Relaxed surfaces of IrRu2Pt3O12 (Cmmm)

Miller indices refer to the conventional cell with roughly a = 6.4 Å, b = 6.4 Å, c = 9.5 Å. A slab's termination, or an adsorbate's site, needn't be the most stable one. Unless it was free, the lattice is the bulk crystal's, which may come from another functional.

A (010) slab (6 Ir, 72 O, 18 Pt and 12 Ru atoms, net moment 3.4 μB), relaxed in r2SCAN:
108
Lattice="6.398 0 0 0 18.8803 0 0 0 23.2436" pbc="T T F"
O 0 1.608 7.236
O 0 4.722 7.222
O 0 7.834 7.239
O 0 11.046 7.239
O 0 14.158 7.222
O 0 17.272 7.236
O 1.972 3.144 8.197
O 4.426 3.144 8.197
O 1.97 6.299 8.207
O 4.428 6.299 8.207
O 1.97 12.581 8.207
O 4.428 12.581 8.207
O 1.972 15.737 8.197
O 4.426 15.737 8.197
O 1.944 0 8.317
O 4.454 0 8.317
Pt 3.199 1.577 8.307
Ru 0 3.151 8.298
Pt 3.199 4.723 8.312
Ru 0 6.289 8.303
Pt 3.199 7.864 8.303
O 1.943 9.44 8.323
O 4.455 9.44 8.323
Pt 3.199 11.016 8.303
Ru 0 12.591 8.303
Pt 3.199 14.157 8.312
Ru 0 15.729 8.298
Pt 3.199 17.303 8.307
Ir 0 0 8.411
Ir 0 9.44 8.414
O 0 1.609 9.621
O 0 4.718 9.621
O 0 7.832 9.623
O 0 11.048 9.623
O 0 14.162 9.621
O 0 17.271 9.621
O 3.199 1.6 10.445
O 3.199 4.718 10.439
O 3.199 7.844 10.442
O 3.199 11.037 10.442
O 3.199 14.162 10.439
O 3.199 17.281 10.445
O 1.25 0 11.622
Ir 3.199 0 11.622
O 5.147 0 11.622
Pt 0 1.583 11.622
O 1.236 3.148 11.622
O 5.162 3.148 11.622
Ru 3.199 3.151 11.622
Pt 0 4.72 11.622
O 1.235 6.291 11.622
Ru 3.199 6.285 11.622
O 5.163 6.291 11.622
Pt 0 7.857 11.622
O 1.25 9.44 11.622
Ir 3.199 9.44 11.622
O 5.148 9.44 11.622
Pt 0 11.023 11.622
O 1.235 12.59 11.622
Ru 3.199 12.596 11.622
O 5.163 12.59 11.622
Pt 0 14.16 11.622
O 1.236 15.732 11.622
Ru 3.199 15.729 11.622
O 5.162 15.732 11.622
Pt 0 17.297 11.622
O 3.199 1.6 12.799
O 3.199 4.718 12.804
O 3.199 7.844 12.801
O 3.199 11.037 12.801
O 3.199 14.162 12.804
O 3.199 17.281 12.799
O 0 1.609 13.623
O 0 4.718 13.623
O 0 7.832 13.621
O 0 11.048 13.621
O 0 14.162 13.623
O 0 17.271 13.623
Ir 0 0 14.832
Ir 0 9.44 14.83
O 1.944 0 14.926
O 4.454 0 14.926
Pt 3.199 1.577 14.936
Ru 0 3.151 14.946
Pt 3.199 4.723 14.932
Ru 0 6.289 14.941
Pt 3.199 7.864 14.94
O 1.943 9.44 14.92
O 4.455 9.44 14.92
Pt 3.199 11.016 14.94
Ru 0 12.591 14.941
Pt 3.199 14.157 14.932
Ru 0 15.729 14.946
Pt 3.199 17.303 14.936
O 1.972 3.144 15.047
O 4.426 3.144 15.047
O 1.97 6.299 15.036
O 4.428 6.299 15.036
O 1.97 12.581 15.036
O 4.428 12.581 15.036
O 1.972 15.737 15.047
O 4.426 15.737 15.047
O 0 1.608 16.008
O 0 4.722 16.022
O 0 7.834 16.005
O 0 11.046 16.005
O 0 14.158 16.022
O 0 17.272 16.008

A (010) slab with H2O added as an adsorbate (2 H, 6 Ir, 73 O, 18 Pt and 12 Ru atoms, net moment 3.9 μB), relaxed in r2SCAN with the first 66 atoms held:
111
Lattice="6.398 0 0 0 18.8803 0 0 0 23.2436" pbc="T T F"
O 0 1.608 5.986
O 0 4.722 5.972
O 0 7.834 5.989
O 0 11.046 5.989
O 0 14.158 5.972
O 0 17.272 5.986
O 1.972 3.144 6.947
O 4.426 3.144 6.947
O 1.972 15.737 6.947
O 4.426 15.737 6.947
Ru 0 3.151 7.048
O 1.97 6.299 6.957
O 4.428 6.299 6.957
O 1.97 12.581 6.957
O 4.428 12.581 6.957
Ru 0 15.729 7.048
O 1.944 0 7.067
O 4.454 0 7.067
Pt 3.199 1.577 7.057
Pt 3.199 4.723 7.062
Ru 0 6.289 7.053
Pt 3.199 7.864 7.053
O 1.943 9.44 7.073
O 4.455 9.44 7.073
Pt 3.199 11.016 7.053
Ru 0 12.591 7.053
Pt 3.199 14.157 7.062
Pt 3.199 17.303 7.057
Ir 0 0 7.161
Ir 0 9.44 7.164
O 0 1.609 8.371
O 0 4.718 8.371
O 0 7.832 8.373
O 0 11.048 8.373
O 0 14.162 8.371
O 0 17.271 8.371
O 3.199 1.6 9.195
O 3.199 4.718 9.189
O 3.199 7.844 9.192
O 3.199 11.037 9.192
O 3.199 14.162 9.189
O 3.199 17.281 9.195
O 1.25 0 10.372
Ir 3.199 0 10.372
O 5.147 0 10.372
Pt 0 1.583 10.372
O 1.236 3.148 10.372
O 5.162 3.148 10.372
Ru 3.199 3.151 10.372
Pt 0 4.72 10.372
O 1.235 6.291 10.372
Ru 3.199 6.285 10.372
O 5.163 6.291 10.372
Pt 0 7.857 10.372
O 1.25 9.44 10.372
Ir 3.199 9.44 10.372
O 5.148 9.44 10.372
Pt 0 11.023 10.372
O 1.235 12.59 10.372
Ru 3.199 12.596 10.372
O 5.163 12.59 10.372
Pt 0 14.16 10.372
O 1.236 15.732 10.372
Ru 3.199 15.729 10.372
O 5.162 15.732 10.372
Pt 0 17.297 10.372
O 3.199 1.599 11.547
O 3.194 7.84 11.546
O 3.193 14.162 11.544
O 3.199 4.719 11.555
O 3.168 11.032 11.599
O 3.198 17.281 11.552
O 0.01 1.607 12.372
O 0.013 4.712 12.372
O 0.038 7.816 12.36
O 0.027 11.033 12.377
O 0.022 14.195 12.365
O 0.013 17.278 12.37
Ir 0.011 9.413 13.568
O 4.467 9.416 13.558
Pt 3.225 11.004 13.618
Ru 0.012 12.637 13.563
O 4.464 12.591 13.586
Ir 0.006 18.877 13.581
O 4.46 -0.002 13.66
Pt 3.204 1.573 13.685
Ru 0.005 3.144 13.696
Pt 3.203 4.716 13.686
Ru 0.007 6.281 13.685
Pt 3.206 7.851 13.677
O 1.959 9.431 13.658
O 1.967 12.578 13.719
Pt 3.209 14.159 13.672
Ru 0.007 15.74 13.721
Pt 3.205 17.301 13.693
O 1.949 18.878 13.679
O 1.977 3.138 13.805
O 4.432 3.137 13.778
O 1.976 6.288 13.825
O 4.435 6.286 13.774
O 4.43 15.74 13.807
O 1.987 15.735 13.851
O 6.389 7.828 14.747
O 0 1.606 14.761
O 6.396 4.716 14.769
O 0.005 14.19 14.754
O 0.002 17.281 14.781
O 6.366 11.006 14.868
H 5.554 10.996 15.411
O 3.47 10.93 15.567
H 2.712 11.362 15.98

A (010) slab with NH3 added as an adsorbate (3 H, 6 Ir, 1 N, 72 O, 18 Pt and 12 Ru atoms, net moment 3 μB), relaxed in r2SCAN with the first 66 atoms held:
112
Lattice="6.398 0 0 0 18.8803 0 0 0 23.2436" pbc="T T F"
O 0 1.608 5.986
O 0 4.722 5.972
O 0 7.834 5.989
O 0 11.046 5.989
O 0 14.158 5.972
O 0 17.272 5.986
O 1.972 3.144 6.947
O 4.426 3.144 6.947
O 1.972 15.737 6.947
O 4.426 15.737 6.947
Ru 0 3.151 7.048
O 1.97 6.299 6.957
O 4.428 6.299 6.957
O 1.97 12.581 6.957
O 4.428 12.581 6.957
Ru 0 15.729 7.048
O 1.944 0 7.067
O 4.454 0 7.067
Pt 3.199 1.577 7.057
Pt 3.199 4.723 7.062
Ru 0 6.289 7.053
Pt 3.199 7.864 7.053
O 1.943 9.44 7.073
O 4.455 9.44 7.073
Pt 3.199 11.016 7.053
Ru 0 12.591 7.053
Pt 3.199 14.157 7.062
Pt 3.199 17.303 7.057
Ir 0 0 7.161
Ir 0 9.44 7.164
O 0 1.609 8.371
O 0 4.718 8.371
O 0 7.832 8.373
O 0 11.048 8.373
O 0 14.162 8.371
O 0 17.271 8.371
O 3.199 1.6 9.195
O 3.199 4.718 9.189
O 3.199 7.844 9.192
O 3.199 11.037 9.192
O 3.199 14.162 9.189
O 3.199 17.281 9.195
O 1.25 0 10.372
Ir 3.199 0 10.372
O 5.147 0 10.372
Pt 0 1.583 10.372
O 1.236 3.148 10.372
O 5.162 3.148 10.372
Ru 3.199 3.151 10.372
Pt 0 4.72 10.372
O 1.235 6.291 10.372
Ru 3.199 6.285 10.372
O 5.163 6.291 10.372
Pt 0 7.857 10.372
O 1.25 9.44 10.372
Ir 3.199 9.44 10.372
O 5.148 9.44 10.372
Pt 0 11.023 10.372
O 1.235 12.59 10.372
Ru 3.199 12.596 10.372
O 5.163 12.59 10.372
Pt 0 14.16 10.372
O 1.236 15.732 10.372
Ru 3.199 15.729 10.372
O 5.162 15.732 10.372
Pt 0 17.297 10.372
O 3.2 1.599 11.547
O 3.205 7.842 11.543
O 3.203 14.162 11.539
O 3.2 17.279 11.549
O 3.2 4.72 11.557
O 3.228 11.035 11.611
O 6.393 1.607 12.374
O 6.39 4.716 12.376
O 6.376 7.819 12.367
O 6.375 11.05 12.36
O 6.379 14.171 12.37
O 6.389 17.265 12.378
Ir 0 -0.001 13.586
O 1.938 9.412 13.557
O 4.445 9.419 13.643
Ir 6.392 9.435 13.561
Pt 3.185 11.002 13.592
O 1.961 12.594 13.631
O 1.944 -0.001 13.671
O 4.455 -0.001 13.684
Pt 3.2 1.571 13.688
Ru 0 3.145 13.697
Pt 3.199 4.708 13.696
Ru 6.395 6.284 13.694
Pt 3.195 7.832 13.674
O 4.423 12.584 13.745
Ru 6.394 12.589 13.655
Pt 3.198 14.174 13.668
Ru 6.396 15.732 13.697
Pt 3.2 17.305 13.696
O 1.97 3.133 13.791
O 4.428 3.134 13.812
O 1.966 6.28 13.796
O 4.427 6.282 13.837
O 1.97 15.742 13.809
O 4.425 15.739 13.852
O 0.005 1.605 14.765
O 0.005 4.717 14.775
O 0.01 7.838 14.759
O 0.043 11.049 14.774
O 0.013 14.126 14.762
O 0.007 17.269 14.764
N 3.036 10.973 15.642
H 2.036 11.002 15.855
H 3.454 10.127 16.021
H 3.509 11.784 16.032
